Relaxed structures from a DFT study of the Ga vacancy at the threading mixed (a+c) dislocation in GaN (P63mc)

They can include metastable forms and reference structures, such as a clean host or a free molecule. Learned potentials proposed many of the starting structures, and made any amorphous part.

The defect in the dipole's cell (Ga335N336, charge +1), relaxed in r2SCAN:
671
Lattice="19.2073 -19.3712 2.4399 18.9034 19.3712 -3.2153 0 0 10.3674" pbc="T T T"
N 16.957 12.004 -1.872
N 21.717 9.222 -1.762
N 20.17 11.996 -1.756
N 23.34 11.999 -1.785
N 15.48 14.851 -1.831
N 18.718 14.787 -1.667
Ga 13.682 10.165 -1.557
N 21.917 14.77 -1.64
N 17.422 17.603 -1.462
Ga 28.057 7.458 -1.43
N 20.613 17.548 -1.445
Ga 16.898 10.125 -1.277
Ga 26.462 10.163 -1.346
Ga 15.343 12.951 -1.327
Ga 24.92 7.433 -1.161
Ga 23.306 10.166 -1.164
Ga 24.944 12.916 -1.178
Ga 18.553 7.358 -1.134
Ga 21.763 7.397 -1.067
Ga 20.118 10.144 -1.143
Ga 18.574 12.914 -1.133
Ga 21.777 12.915 -1.088
Ga 26.604 4.73 -1.029
Ga 17.149 15.724 -1.014
Ga 20.339 4.621 -0.898
Ga 23.51 4.657 -0.905
Ga 20.357 15.684 -0.947
Ga 35.286 1.011 -0.683
Ga 32.153 1.349 -0.721
Ga 25.447 1.916 -0.663
Ga 28.57 2.091 -0.745
Ga 19.069 18.468 -0.733
Ga 19.14 1.829 -0.615
Ga 22.297 1.872 -0.615
N 32.499 4.746 -0.415
Ga 21.059 -0.921 -0.289
Ga 24.218 -0.886 -0.313
Ga 27.356 -0.807 -0.337
N 7.077 4.642 -0.29
Ga 34.161 3.826 -0.176
Ga 12.847 0.539 -0.127
N 10.353 4.576 -0.117
N 8.864 7.398 -0.071
Ga 26.212 -3.634 0.021
Ga 9.877 0.841 0.027
Ga 3.554 0.923 0.035
Ga 6.725 0.912 0.03
N 31.321 -4.389 0.113
N 10.528 10.212 0.092
Ga 29.487 -3.564 0.226
Ga 5.439 3.696 0.249
N 12.122 7.328 0.215
Ga 16.793 -3.794 0.316
Ga 8.651 3.664 0.323
N 13.717 4.412 0.402
Ga 7.211 6.469 0.443
N 13.727 10.184 0.416
N 29.724 4.685 0.459
N 28.043 7.422 0.505
Ga 11.927 3.576 0.555
Ga 10.431 6.413 0.634
N 15.335 7.288 0.591
N 26.431 10.164 0.598
N 15.376 12.983 0.641
Ga 31.277 -6.296 0.719
N 12.202 -4.774 0.726
N 16.922 10.133 0.689
Ga 15.402 -6.581 0.832
N 18.574 7.338 0.83
N 24.919 7.412 0.784
N 20.122 10.143 0.815
N 23.292 10.166 0.787
N 18.573 12.932 0.827
N 24.905 12.939 0.771
N 10.649 -7.448 0.894
N 17.137 4.51 0.933
N 26.65 4.681 0.908
N 21.775 7.38 0.888
Ga 12.086 9.206 0.861
N 21.755 12.933 0.866
N 17.127 15.753 0.947
N 33.463 -1.649 0.963
Ga 31.361 3.803 0.951
N 23.546 4.627 1.047
Ga 13.677 6.291 1.015
Ga 29.672 6.535 0.984
N 20.323 15.713 1.01
Ga 13.855 -9.262 1.076
N 31.989 1.855 1.137
N 20.375 4.588 1.063
Ga 28.045 9.253 1.095
Ga 13.703 12.054 1.066
N 7.557 -7.394 1.248
Ga 13.844 -4.061 1.184
Ga 33.117 -3.566 1.204
N 28.613 2.005 1.206
Ga 15.283 9.178 1.187
N 19.036 18.505 1.22
Ga 12.279 -6.582 1.339
N 9.226 -4.672 1.269
N 35.241 1.08 1.29
N 19.17 1.786 1.344
N 22.332 1.841 1.342
N 25.483 1.881 1.293
Ga 16.937 11.991 1.345
N 30.321 -0.544 1.379
N 16.012 1.639 1.355
Ga 16.958 6.406 1.408
Ga 26.527 6.534 1.378
Ga 18.515 9.208 1.408
Ga 24.891 9.251 1.367
Ga 23.344 11.997 1.448
Ga 15.453 14.815 1.385
Ga 10.709 -9.244 1.521
N 6.158 -4.609 1.496
Ga 28.269 3.852 1.533
Ga 23.384 6.487 1.55
Ga 21.723 9.234 1.468
Ga 20.159 11.988 1.469
N 11.2 -1.986 1.562
N 24.249 -0.917 1.643
N 27.377 -0.845 1.615
Ga 15.616 3.511 1.594
Ga 20.198 6.459 1.562
Ga 18.699 14.762 1.553
Ga 21.901 14.754 1.589
N 8.054 -1.852 1.68
N 14.765 -1.362 1.705
N 17.907 -1.053 1.725
N 21.088 -0.958 1.668
Ga 35.12 -0.809 1.718
Ga 25.155 3.74 1.727
Ga 9.171 -6.507 1.788
N 4.887 -1.829 1.751
N 12.831 0.568 1.803
Ga 18.818 3.659 1.754
Ga 22.007 3.706 1.79
N 34.162 3.942 1.752
Ga 20.595 17.523 1.782
Ga 17.421 17.568 1.76
Ga 10.83 -3.823 1.85
N 23.039 -3.706 1.945
Ga 32.055 -0.829 1.926
N 19.879 -3.743 2.02
N 26.245 -3.669 1.983
N 3.572 0.947 1.991
N 6.747 0.94 1.985
N 9.892 0.882 1.978
Ga 27.117 1.032 2.013
Ga 30.272 1.337 1.991
N 23.064 -14.723 2.106
Ga 7.767 -3.71 2.134
Ga 17.67 0.833 2.108
Ga 20.803 0.916 2.088
Ga 23.957 0.954 2.065
Ga 33.74 2.12 2.088
N 19.894 -14.713 2.162
N 24.831 -11.966 2.24
N 21.63 -6.48 2.183
N 24.823 -6.455 2.166
Ga 4.629 -3.688 2.25
N 29.502 -3.546 2.162
N 5.466 3.72 2.207
N 16.772 -14.637 2.309
N 21.633 -11.974 2.252
N 20.1 -9.237 2.347
N 23.276 -9.22 2.25
N 26.493 -9.195 2.312
N 28.063 -6.395 2.316
N 16.773 -3.878 2.253
Ga 29.012 -1.681 2.342
Ga 14.652 0.579 2.25
N 8.684 3.699 2.286
N 18.478 -11.955 2.407
N 18.478 -6.531 2.368
Ga 19.558 -1.879 2.441
Ga 22.718 -1.837 2.388
Ga 25.876 -1.793 2.382
Ga 12.879 -1.402 2.406
Ga 9.703 -1.003 2.382
Ga 6.516 -0.93 2.444
N 7.236 6.489 2.404
Ga 19.583 -18.44 2.5
Ga 16.393 -2.031 2.533
Ga 3.338 -0.918 2.476
N 11.961 3.596 2.513
N 16.939 -9.249 2.611
N 10.468 6.432 2.601
Ga 21.467 -15.679 2.702
N 15.32 -11.937 2.735
N 31.346 -6.289 2.698
Ga 21.495 -4.617 2.687
Ga 24.67 -4.583 2.664
Ga 11.56 1.7 2.712
Ga 8.379 1.818 2.718
Ga 2.02 1.854 2.711
Ga 5.2 1.852 2.698
Ga 18.323 -15.659 2.79
Ga 23.224 -12.906 2.836
Ga 23.242 -7.368 2.837
N 15.34 -6.556 2.77
Ga 27.928 -4.498 2.786
N 12.123 9.2 2.834
Ga 20.065 -12.911 2.918
Ga 21.702 -10.148 2.924
Ga 24.878 -10.125 2.901
Ga 20.094 -7.402 2.943
Ga 26.445 -7.327 2.893
Ga 18.392 -4.676 2.856
N 31.261 3.903 2.859
Ga 7.098 4.614 2.931
N 29.573 6.523 2.93
Ga 28.088 -10.113 3.029
N 13.785 -9.239 3.014
N 13.725 -3.777 3.001
Ga 32.838 4.851 3.005
N 13.741 6.302 2.993
N 27.983 9.236 3.037
N 13.722 12.07 3.039
Ga 16.94 -12.871 3.141
Ga 18.559 -10.151 3.103
Ga 29.681 -7.273 3.133
Ga 10.36 4.531 3.095
Ga 8.854 7.379 3.146
N 12.209 -11.908 3.241
Ga 16.972 -7.432 3.23
N 33.113 -3.507 3.169
N 15.314 9.177 3.159
N 12.215 -6.528 3.278
Ga 15.318 -4.715 3.327
N 26.468 6.494 3.319
N 24.861 9.233 3.314
Ga 10.493 10.192 3.304
N 16.956 12.004 3.312
Ga 15.416 -10.142 3.436
Ga 31.393 -4.44 3.365
N 16.987 6.385 3.374
Ga 12.083 7.299 3.425
N 18.53 9.202 3.369
N 21.717 9.221 3.422
N 20.17 11.994 3.427
N 23.34 11.998 3.399
N 15.473 14.855 3.357
N 10.648 -9.217 3.461
N 15.547 3.525 3.529
N 28.218 3.816 3.492
N 20.191 6.434 3.519
N 23.354 6.455 3.5
N 18.722 14.782 3.516
N 21.919 14.768 3.544
Ga 13.826 -12.855 3.584
Ga 13.761 4.422 3.641
Ga 13.683 10.165 3.628
Ga 13.843 -7.441 3.672
N 9.111 -6.469 3.731
N 35.101 -0.766 3.667
N 18.78 3.629 3.713
N 21.968 3.666 3.744
N 25.112 3.695 3.675
Ga 29.856 4.761 3.709
Ga 28.068 7.449 3.722
N 20.62 17.544 3.739
N 17.441 17.591 3.719
N 10.734 -3.74 3.785
N 32.096 -0.529 3.782
Ga 15.3 7.294 3.801
Ga 26.461 10.163 3.833
Ga 12.279 -10.115 3.89
N 30.227 1.303 3.924
Ga 16.898 10.126 3.907
Ga 15.341 12.955 3.855
Ga 12.35 -4.725 3.972
N 20.757 0.87 4.041
N 23.908 0.906 4.02
N 27.079 0.991 3.968
N 33.763 2.178 4.042
Ga 18.554 7.358 4.05
Ga 24.926 7.432 4.021
Ga 20.119 10.142 4.041
Ga 23.306 10.165 4.019
Ga 24.943 12.917 4.005
Ga 10.715 -7.42 4.139
N 7.701 -3.663 4.08
N 17.624 0.796 4.058
Ga 17.09 4.561 4.146
Ga 26.656 4.73 4.12
Ga 21.766 7.396 4.116
Ga 18.575 12.911 4.05
Ga 21.777 12.914 4.096
N 4.581 -3.654 4.201
Ga 33.489 -1.684 4.218
N 14.616 0.554 4.183
Ga 17.151 15.717 4.167
Ga 20.358 15.681 4.237
N 22.671 -1.884 4.342
N 25.837 -1.841 4.337
N 28.966 -1.765 4.291
N 12.825 -1.326 4.342
N 9.644 -0.952 4.342
Ga 20.346 4.621 4.285
Ga 23.529 4.656 4.274
N 19.51 -1.929 4.396
N 3.292 -0.881 4.43
N 6.46 -0.885 4.4
Ga 28.582 2.105 4.418
Ga 19.077 18.465 4.449
N 19.584 -18.404 4.457
Ga 7.586 -7.393 4.488
Ga 9.255 -4.692 4.513
N 16.392 -2.106 4.483
Ga 35.278 1.055 4.511
Ga 32.095 1.418 4.537
Ga 25.453 1.92 4.522
N 21.449 -4.654 4.639
N 24.648 -4.614 4.624
Ga 15.987 1.716 4.577
Ga 19.142 1.83 4.569
Ga 22.3 1.874 4.569
N 21.489 -15.657 4.655
N 18.34 -15.624 4.74
Ga 6.154 -4.624 4.731
Ga 30.321 -0.538 4.658
N 11.498 1.783 4.67
N 1.979 1.891 4.665
N 5.159 1.89 4.653
N 8.34 1.865 4.675
N 23.237 -12.889 4.791
N 23.225 -7.381 4.791
N 18.319 -4.727 4.8
N 27.923 -4.549 4.757
Ga 11.148 -2.07 4.796
Ga 27.36 -0.803 4.849
N 20.065 -12.893 4.866
N 21.691 -10.144 4.875
N 24.886 -10.12 4.858
N 20.054 -7.416 4.89
N 26.452 -7.342 4.856
Ga 8.024 -1.883 4.906
Ga 14.735 -1.28 4.942
Ga 17.885 -0.99 4.947
Ga 21.061 -0.919 4.895
Ga 24.22 -0.884 4.871
Ga 34.015 4.018 4.939
N 7.078 4.641 4.893
N 18.531 -10.14 5.046
N 28.115 -10.111 4.994
Ga 4.863 -1.852 4.979
N 16.929 -12.827 5.083
N 29.721 -7.286 5.107
Ga 12.847 0.539 5.056
N 10.353 4.576 5.066
N 8.865 7.397 5.113
Ga 18.039 -17.478 5.201
N 16.911 -7.447 5.171
Ga 23.014 -3.673 5.172
Ga 26.216 -3.633 5.204
Ga 9.878 0.841 5.21
Ga 3.554 0.923 5.218
Ga 6.725 0.913 5.213
Ga 23.103 -14.75 5.335
N 15.203 -4.802 5.265
N 31.323 -4.389 5.304
Ga 19.867 -3.701 5.252
N 10.528 10.209 5.276
Ga 19.953 -14.748 5.399
N 15.378 -10.116 5.375
Ga 21.632 -6.453 5.415
Ga 24.805 -6.43 5.392
Ga 29.492 -3.573 5.419
Ga 5.44 3.696 5.433
N 12.123 7.327 5.399
N 13.798 -12.759 5.523
Ga 21.669 -11.985 5.485
Ga 24.843 -11.977 5.466
Ga 23.283 -9.211 5.48
Ga 26.478 -9.193 5.534
Ga 28.024 -6.385 5.535
Ga 16.795 -3.791 5.499
Ga 8.652 3.664 5.507
Ga 16.883 -14.673 5.591
Ga 18.547 -11.965 5.644
Ga 20.134 -9.225 5.584
N 13.77 -7.469 5.612
Ga 18.506 -6.494 5.608
N 13.718 4.412 5.586
Ga 7.213 6.469 5.627
N 13.727 10.184 5.6
Ga 11.927 3.576 5.738
N 29.743 4.693 5.745
N 28.02 7.433 5.671
N 12.212 -10.125 5.832
Ga 10.431 6.413 5.817
N 15.335 7.288 5.775
N 26.428 10.168 5.78
N 15.375 12.979 5.824
Ga 17.006 -9.239 5.85
Ga 31.279 -6.297 5.906
N 12.203 -4.769 5.91
N 16.922 10.132 5.873
Ga 15.442 -11.917 5.97
Ga 15.404 -6.575 6.014
N 18.574 7.338 6.013
N 24.917 7.415 5.969
Ga 12.086 9.205 6.045
N 20.122 10.143 5.998
N 23.292 10.167 5.97
N 18.574 12.929 6.011
N 21.755 12.933 6.05
N 24.905 12.94 5.955
N 10.646 -7.438 6.08
N 17.137 4.51 6.117
N 26.642 4.689 6.067
N 21.774 7.38 6.071
N 17.128 15.745 6.129
N 33.479 -1.646 6.161
N 20.375 4.588 6.246
N 23.544 4.629 6.227
Ga 13.677 6.291 6.199
Ga 29.648 6.655 6.179
Ga 13.701 12.056 6.249
N 20.322 15.712 6.193
Ga 13.859 -9.254 6.256
N 30.925 4.35 6.285
Ga 28.037 9.267 6.277
N 7.555 -7.392 6.432
Ga 13.845 -4.056 6.369
Ga 33.119 -3.531 6.408
N 28.618 2.017 6.367
Ga 15.282 9.178 6.37
N 19.031 18.503 6.404
Ga 12.298 -11.911 6.461
Ga 12.28 -6.578 6.521
N 9.225 -4.668 6.454
N 35.316 1.058 6.466
N 32.16 1.353 6.481
N 16.012 1.638 6.539
N 19.171 1.786 6.528
N 22.335 1.842 6.526
N 25.491 1.885 6.481
Ga 16.937 11.99 6.528
N 30.297 -0.6 6.583
Ga 16.958 6.406 6.592
Ga 26.516 6.533 6.565
Ga 18.515 9.207 6.591
Ga 24.889 9.253 6.552
Ga 23.344 11.997 6.632
Ga 15.453 14.809 6.564
Ga 10.703 -9.234 6.705
N 6.158 -4.608 6.68
N 11.199 -1.984 6.746
Ga 20.197 6.459 6.745
Ga 23.381 6.488 6.732
Ga 21.723 9.234 6.652
Ga 20.159 11.987 6.653
Ga 18.7 14.759 6.737
N 24.249 -0.917 6.826
N 27.376 -0.853 6.801
Ga 15.615 3.511 6.776
Ga 28.177 3.813 6.753
Ga 21.901 14.754 6.773
N 8.054 -1.85 6.864
N 4.889 -1.83 6.935
N 14.764 -1.364 6.888
N 17.907 -1.053 6.909
N 21.088 -0.957 6.852
Ga 35.14 -0.826 6.895
Ga 18.818 3.659 6.937
Ga 25.145 3.743 6.909
N 34.071 3.923 6.871
Ga 17.416 17.556 6.944
Ga 9.168 -6.503 6.972
Ga 10.83 -3.821 7.034
Ga 32.128 -0.559 7.026
N 12.831 0.569 6.986
Ga 22.005 3.707 6.972
Ga 20.593 17.522 6.965
N 23.04 -3.704 7.128
Ga 30.262 1.318 7.123
N 18.015 -17.438 7.154
N 19.881 -3.742 7.203
N 26.246 -3.672 7.166
N 3.579 0.947 7.174
N 6.749 0.94 7.168
N 9.893 0.883 7.162
Ga 23.96 0.954 7.248
Ga 27.123 1.02 7.197
Ga 33.804 2.059 7.198
N 19.9 -14.714 7.348
N 23.067 -14.723 7.29
N 24.823 -6.456 7.349
Ga 7.766 -3.708 7.317
Ga 17.671 0.833 7.292
Ga 20.805 0.916 7.272
N 21.639 -11.973 7.435
N 24.832 -11.967 7.423
N 23.278 -9.22 7.434
N 21.633 -6.478 7.367
N 16.774 -3.878 7.437
Ga 4.629 -3.688 7.433
N 29.507 -3.577 7.366
Ga 14.652 0.579 7.434
N 5.464 3.721 7.391
N 16.812 -14.624 7.534
N 20.107 -9.232 7.53
N 26.492 -9.198 7.495
N 28.06 -6.404 7.5
Ga 29.029 -1.701 7.528
N 8.683 3.699 7.47
N 30.969 4.076 7.525
N 18.498 -11.942 7.587
N 18.482 -6.527 7.551
Ga 19.558 -1.878 7.625
Ga 22.717 -1.836 7.572
Ga 25.875 -1.795 7.565
Ga 12.877 -1.399 7.589
Ga 9.702 -1.002 7.566
Ga 6.516 -0.929 7.627
N 7.235 6.489 7.587
Ga 19.579 -18.436 7.677
Ga 16.393 -2.031 7.717
Ga 3.341 -0.919 7.659
N 11.96 3.597 7.696
N 16.949 -9.24 7.794
Ga 24.67 -4.584 7.847
N 10.467 6.432 7.784
Ga 21.47 -15.68 7.885
N 15.356 -11.908 7.916
N 31.344 -6.291 7.882
Ga 21.496 -4.616 7.871
Ga 11.56 1.7 7.896
Ga 8.38 1.818 7.902
Ga 2.029 1.852 7.895
Ga 5.203 1.852 7.882
Ga 18.326 -15.665 7.99
Ga 23.227 -12.906 8.021
Ga 23.242 -7.368 8.02
N 15.343 -6.557 7.954
Ga 18.393 -4.674 8.04
Ga 27.921 -4.51 7.972
Ga 32.72 4.718 8.019
N 12.122 9.201 8.017
Ga 20.072 -12.912 8.1
Ga 21.705 -10.148 8.108
Ga 24.879 -10.126 8.085
Ga 20.097 -7.399 8.128
Ga 26.444 -7.331 8.077
Ga 7.097 4.614 8.115
N 29.571 6.532 8.097
Ga 28.088 -10.114 8.212
N 13.795 -9.242 8.197
N 13.726 -3.78 8.187
N 13.74 6.302 8.177
N 27.984 9.23 8.219
N 13.721 12.071 8.223
Ga 16.969 -12.857 8.322
Ga 18.567 -10.144 8.288
Ga 29.681 -7.276 8.316
Ga 10.359 4.532 8.279
Ga 8.853 7.379 8.329
N 15.313 9.177 8.343
N 12.248 -11.966 8.413
Ga 16.977 -7.427 8.414
N 33.11 -3.514 8.367
N 12.217 -6.532 8.461
Ga 15.319 -4.717 8.511
Ga 31.366 -4.43 8.53
N 26.467 6.49 8.508
N 24.861 9.234 8.498
Ga 10.492 10.193 8.488
Ga 15.431 -10.129 8.629
N 10.665 -9.239 8.648
N 16.986 6.386 8.558
Ga 12.083 7.299 8.609
N 18.53 9.203 8.553
Ga 13.893 -12.89 8.741
N 15.545 3.525 8.712
N 28.107 3.768 8.664
N 20.189 6.434 8.703
N 23.35 6.455 8.683
N 35.089 -0.795 8.848
Ga 13.759 4.422 8.824
Ga 13.845 -7.442 8.855
N 9.117 -6.477 8.916
N 18.775 3.628 8.896
N 21.956 3.664 8.927
N 25.081 3.691 8.858
Ga 29.666 4.791 8.915
N 10.736 -3.742 8.969
N 32.084 -0.521 8.973
Ga 15.3 7.294 8.985
Ga 12.306 -10.134 9.065
N 30.243 1.388 9.055
Ga 12.351 -4.728 9.155
N 17.623 0.794 9.242
N 20.754 0.867 9.225
N 23.904 0.902 9.202
N 27.075 0.98 9.153
N 33.814 2.142 9.158
Ga 10.722 -7.43 9.321
N 7.703 -3.665 9.264
Ga 17.087 4.561 9.33
N 4.581 -3.653 9.385
Ga 33.451 -1.711 9.358
N 14.616 0.553 9.367
N 22.669 -1.886 9.526
N 25.834 -1.845 9.521
N 28.976 -1.745 9.483
N 12.825 -1.326 9.525
N 9.644 -0.953 9.526
N 19.604 -18.408 9.636
N 19.508 -1.932 9.58
N 3.29 -0.881 9.614
N 6.46 -0.886 9.584
Ga 7.585 -7.39 9.672
Ga 9.258 -4.696 9.696
N 16.391 -2.109 9.668
N 21.483 -15.657 9.84
N 21.447 -4.657 9.823
N 24.645 -4.616 9.807
Ga 30.325 -0.497 9.803
Ga 15.986 1.716 9.761
N 1.979 1.89 9.85
N 5.159 1.89 9.838
N 18.325 -15.635 9.939
Ga 6.154 -4.623 9.915
N 27.92 -4.547 9.941
N 11.498 1.783 9.854
N 8.34 1.865 9.858
N 20.058 -12.895 10.05
N 23.235 -12.889 9.975
N 24.885 -10.12 10.043
N 23.223 -7.382 9.975
N 26.451 -7.341 10.041
N 18.317 -4.732 9.985
Ga 11.148 -2.071 9.979
N 21.688 -10.146 10.059
N 20.05 -7.42 10.075
Ga 8.024 -1.884 10.09
Ga 14.735 -1.28 10.126
Ga 17.884 -0.992 10.131
N 18.525 -10.15 10.232
N 28.114 -10.111 10.178
Ga 4.862 -1.851 10.163
N 16.916 -12.841 10.265
N 29.719 -7.285 10.29
Ga 18.068 -17.494 10.394
N 16.906 -7.459 10.357
N 15.202 -4.808 10.449
Ga 19.864 -3.704 10.436
Ga 23.012 -3.675 10.356
Ga 23.1 -14.75 10.519
Ga 19.944 -14.748 10.582
Ga 24.841 -11.977 10.65
N 15.367 -10.145 10.568
Ga 21.629 -6.456 10.6
Ga 24.803 -6.431 10.576
Ga 16.834 -14.691 10.73
N 13.787 -12.837 10.693
Ga 21.664 -11.987 10.669
Ga 23.281 -9.213 10.664
Ga 26.477 -9.193 10.718
Ga 28.024 -6.383 10.719
Ga 18.535 -11.977 10.831
Ga 20.128 -9.23 10.768
N 13.768 -7.478 10.795
Ga 18.502 -6.501 10.793
N 12.217 -10.153 11.005
Ga 16.997 -9.254 11.037
Ga 15.419 -11.955 11.159
Ga 12.314 -11.929 11.676
N 18.017 -17.449 12.35
